Relaxed crystal structures

Ni7PdGe8 (P-1), relaxed in r2SCAN:
{"group": "P-1", "cell": {"a": 7.952, "b": 7.961, "c": 8.773, "alpha": 114.46, "beta": 114.38, "gamma": 95.02}, "sites": [["Ni", "2i", 0.032, 0.3393, 0.3777], ["Ni", "2i", 0.1626, 0.9662, 0.6236], ["Ni", "2i", 0.2204, 0.9156, 0.1266], ["Ni", "2i", 0.2784, 0.5894, 0.8688], ["Ni", "2i", 0.3392, 0.5305, 0.374], ["Ni", "2i", 0.4128, 0.2166, 0.1261], ["Ni", "2i", 0.4665, 0.1562, 0.6191], ["Pd", "2i", 0.0927, 0.2808, 0.8757], ["Ge", "2i", 0.0565, 0.6325, 0.3819], ["Ge", "2i", 0.1165, 0.197, 0.1317], ["Ge", "2i", 0.1374, 0.0598, 0.3827], ["Ge", "2i", 0.2143, 0.6259, 0.133], ["Ge", "2i", 0.2986, 0.8855, 0.8748], ["Ge", "2i", 0.3672, 0.4529, 0.6259], ["Ge", "2i", 0.3987, 0.2977, 0.8753], ["Ge", "2i", 0.4493, 0.864, 0.6246]]}

Ni7PtGe8 (P-1), relaxed in r2SCAN:
{"group": "P-1", "cell": {"a": 7.948, "b": 7.956, "c": 8.794, "alpha": 114.29, "beta": 114.28, "gamma": 95.17}, "sites": [["Ni", "2i", 0.0325, 0.3391, 0.3766], ["Ni", "2i", 0.1651, 0.9685, 0.6281], ["Ni", "2i", 0.2196, 0.9145, 0.1263], ["Ni", "2i", 0.2788, 0.5889, 0.8689], ["Ni", "2i", 0.3411, 0.5329, 0.3784], ["Ni", "2i", 0.4121, 0.2167, 0.1259], ["Ni", "2i", 0.4662, 0.1574, 0.619], ["Pt", "2i", 0.0922, 0.2827, 0.8755], ["Ge", "2i", 0.0583, 0.6353, 0.3858], ["Ge", "2i", 0.1171, 0.1975, 0.1319], ["Ge", "2i", 0.1371, 0.0594, 0.3831], ["Ge", "2i", 0.2145, 0.625, 0.1354], ["Ge", "2i", 0.2991, 0.8848, 0.8763], ["Ge", "2i", 0.3671, 0.4536, 0.6263], ["Ge", "2i", 0.3997, 0.2977, 0.8755], ["Ge", "2i", 0.4509, 0.8657, 0.6265]]}

Ni7PdSn8 (P-1), relaxed in r2SCAN:
{"group": "P-1", "cell": {"a": 8.557, "b": 8.555, "c": 9.444, "alpha": 108.78, "beta": 108.88, "gamma": 106.7}, "sites": [["Ni", "2i", 0.0625, 0.3125, 0.3751], ["Ni", "2i", 0.1866, 0.9376, 0.624], ["Ni", "2i", 0.1939, 0.9432, 0.125], ["Ni", "2i", 0.3167, 0.5669, 0.8714], ["Ni", "2i", 0.3111, 0.5626, 0.3733], ["Ni", "2i", 0.4369, 0.1882, 0.125], ["Ni", "2i", 0.4351, 0.1855, 0.621], ["Pd", "2i", 0.0619, 0.314, 0.8759], ["Sn", "2i", 0.0214, 0.6011, 0.3807], ["Sn", "2i", 0.1453, 0.2268, 0.1308], ["Sn", "2i", 0.1082, 0.0288, 0.3797], ["Sn", "2i", 0.2455, 0.6583, 0.13], ["Sn", "2i", 0.2721, 0.8568, 0.8741], ["Sn", "2i", 0.3979, 0.4805, 0.6238], ["Sn", "2i", 0.3609, 0.2709, 0.8737], ["Sn", "2i", 0.4759, 0.8932, 0.6236]]}
